Relaxed surfaces of TiFeSi2Co4 (P4/mmm)

Miller indices refer to the conventional cell with roughly a = 4.0 Å, c = 5.7 Å. A slab's termination, or an adsorbate's site, needn't be the most stable one. Unless it was free, the lattice is the bulk crystal's, which may come from another functional.

A (100) slab (12 Co, 3 Fe, 6 Si and 3 Ti atoms, net moment 22.1 μB), relaxed in r2SCAN with the first 8 atoms held:
24
Lattice="4.0161 0 0 0 5.6198 0 0 0 24.7402" pbc="T T F"
Ti 0 0 11.366
Co 2.008 1.431 11.366
Si 0 2.81 11.366
Co 2.008 4.189 11.366
Si 2.008 0 13.374
Co 0 1.431 13.374
Fe 2.008 2.81 13.374
Co 0 4.189 13.374
Ti 0 0 7.244
Si 0 2.81 7.326
Co 2.008 1.497 7.48
Co 2.008 4.123 7.48
Si 2.008 0 9.307
Co 0 1.404 9.341
Co 0 4.216 9.341
Fe 2.008 2.81 9.411
Ti 0 0 15.396
Co 2.008 1.445 15.36
Si 0 2.81 15.431
Co 2.008 4.175 15.36
Co 0 1.379 17.332
Co 0 4.24 17.332
Si 2.008 0 17.356
Fe 2.008 2.81 17.385

A (112) slab (24 Co, 6 Fe, 12 Si and 6 Ti atoms, net moment 43.3 μB), relaxed in r2SCAN:
48
Lattice="5.6796 0 0 0 7.99 0 0 0 24.7239" pbc="T T F"
Ti 0 3.951 7.263
Si 2.84 3.938 7.397
Fe 0 7.925 7.374
Si 2.84 7.941 7.362
Co 1.47 1.928 7.468
Co 4.21 1.928 7.468
Co 1.493 5.957 7.494
Co 4.187 5.957 7.494
Si 0 1.929 9.328
Si 0 5.929 9.314
Ti 2.84 1.931 9.371
Co 1.384 3.951 9.374
Co 4.295 3.951 9.374
Fe 2.84 5.917 9.414
Co 1.415 7.898 9.373
Co 4.264 7.898 9.373
Co 1.416 1.934 11.394
Co 4.264 1.934 11.394
Fe 0 3.904 11.36
Si 2.84 3.911 11.352
Co 1.405 5.883 11.358
Co 4.274 5.883 11.358
Ti 0 7.907 11.369
Si 2.84 7.904 11.365
Co 1.424 3.868 13.33
Co 4.256 3.868 13.33
Si 0 1.891 13.372
Fe 2.84 1.898 13.364
Si 0 5.888 13.359
Ti 2.84 5.885 13.355
Co 1.435 7.909 13.366
Co 4.245 7.909 13.366
Fe 0 7.875 15.31
Co 1.456 1.851 15.35
Co 4.224 1.851 15.35
Ti 0 3.871 15.353
Si 2.84 3.873 15.396
Co 1.425 5.894 15.351
Co 4.255 5.894 15.351
Si 2.84 7.863 15.41
Co 1.347 7.835 17.23
Co 4.332 7.835 17.23
Si 0 1.864 17.327
Co 1.37 3.874 17.256
Co 4.31 3.874 17.256
Si 0 5.851 17.362
Fe 2.84 5.867 17.35
Ti 2.84 1.851 17.461

A (113) slab (28 Co, 7 Fe, 14 Si and 7 Ti atoms, net moment 51.9 μB), relaxed in r2SCAN with the first 20 atoms held:
56
Lattice="5.6796 0 0 2.8398 10.206 0 0 0 25.2332" pbc="T T F"
Si 2.84 7.012 10.847
Fe 5.68 7.012 10.847
Co 4.26 8.957 11.216
Co 7.099 8.957 11.216
Ti 2.84 0.724 11.628
Si 5.68 0.724 11.628
Co 1.42 2.697 12.041
Co 4.26 2.697 12.041
Fe 2.84 4.642 12.41
Si 5.68 4.642 12.41
Co 4.26 6.586 12.779
Co 7.099 6.586 12.779
Ti 2.84 8.559 13.192
Si 5.68 8.559 13.192
Co 1.42 0.327 13.605
Co 4.26 0.327 13.605
Si 2.84 2.271 13.974
Fe 5.68 2.271 13.974
Co 1.42 4.216 14.343
Co 4.26 4.216 14.343
Co 4.218 9.839 7.463
Co 7.141 9.839 7.463
Fe 2.84 1.517 7.781
Si 5.68 1.52 7.776
Co 1.36 3.488 8.192
Co 4.32 3.488 8.192
Ti 2.84 5.48 8.399
Si 5.68 5.459 8.523
Co 4.31 7.438 8.971
Co 7.05 7.438 8.971
Si 5.68 9.383 9.243
Fe 2.84 9.327 9.271
Co 1.423 1.125 9.703
Co 4.256 1.125 9.703
Si 2.84 3.105 10.025
Ti 5.68 3.101 10.07
Co 1.457 5.075 10.468
Co 4.223 5.075 10.468
Si 2.84 6.171 14.794
Ti 5.68 6.205 14.753
Co 4.249 8.174 15.145
Co 7.11 8.174 15.145
Si 2.84 10.101 15.539
Fe 5.68 10.114 15.498
Co 1.39 1.859 15.888
Co 4.29 1.859 15.888
Si 5.68 3.877 16.288
Ti 2.84 3.811 16.516
Co 4.313 5.849 16.637
Co 7.046 5.849 16.637
Fe 2.84 7.74 17.113
Si 5.68 7.775 17.103
Co 4.255 9.733 17.343
Co 7.104 9.733 17.343
Si 2.84 1.345 17.769
Ti 5.68 1.511 17.86

A (312) slab (36 Co, 9 Fe, 18 Si and 9 Ti atoms, net moment 67.4 μB), relaxed in r2SCAN with the first 32 atoms held:
72
Lattice="7.99 0 0 -0.0846 9.8026 0 0 0 25.137" pbc="T T F"
Si 2.019 1.663 10.833
Si 6.014 1.663 10.833
Co 2.016 4.129 10.822
Co 5.974 4.098 10.843
Fe 1.976 6.564 10.833
Ti 5.971 6.564 10.833
Co 1.937 9 10.843
Co 5.968 9.03 10.822
Fe 0.042 0.035 11.99
Ti 4.037 0.035 11.99
Co 0.003 2.47 12.001
Co 4.034 2.501 11.979
Si 0 4.936 11.99
Si 3.995 4.936 11.99
Co -0.003 7.402 11.979
Co 3.955 7.372 12.001
Co 6.053 0.873 13.136
Ti 2.019 3.308 13.147
Fe 6.014 3.308 13.147
Co 2.016 5.774 13.136
Si 1.976 8.209 13.147
Si 5.971 8.209 13.147
Co 2.021 0.842 13.158
Co 5.974 5.744 13.158
Si 0.042 1.68 14.304
Si 4.037 1.68 14.304
Co 0.003 4.116 14.315
Co 4.034 4.146 14.294
Ti 0 6.582 14.304
Fe 3.995 6.582 14.304
Co -0.003 9.047 14.294
Co 3.955 9.017 14.315
Si 4.003 1.559 7.448
Ti 3.941 6.435 7.387
Co 3.976 9.033 7.539
Co 3.977 3.921 7.62
Ti 1.944 0.031 8.437
Si 1.982 4.896 8.501
Si 5.946 4.91 8.55
Fe 6.062 0.032 8.552
Co 2.147 2.514 8.631
Co 5.868 2.495 8.623
Co 2.006 7.293 8.627
Co 5.882 7.318 8.572
Ti 0.008 3.307 9.482
Co 0 5.776 9.643
Si -0.051 8.197 9.592
Co 0.02 0.831 9.73
Co 4.003 0.806 9.715
Co 3.947 5.731 9.698
Si 3.937 8.182 9.684
Fe 4.003 3.289 9.791
Ti 6.062 0.07 15.432
Co 6.021 2.579 15.398
Co 5.966 7.393 15.413
Co 2.039 2.472 15.464
Si 2.011 4.946 15.507
Si 5.995 4.966 15.476
Co 2.021 7.378 15.509
Fe 1.978 9.8 15.611
Co 4.102 0.843 16.525
Co 0.046 0.87 16.548
Co 4.043 5.857 16.519
Fe 0.082 3.331 16.574
Co -0.028 5.831 16.573
Si -0.013 8.255 16.576
Si 3.99 8.264 16.62
Ti 3.958 3.332 16.698
Co 5.984 9.157 17.539
Si 6.048 1.74 17.632
Co 6.083 4.116 17.639
Fe 5.99 6.676 17.646
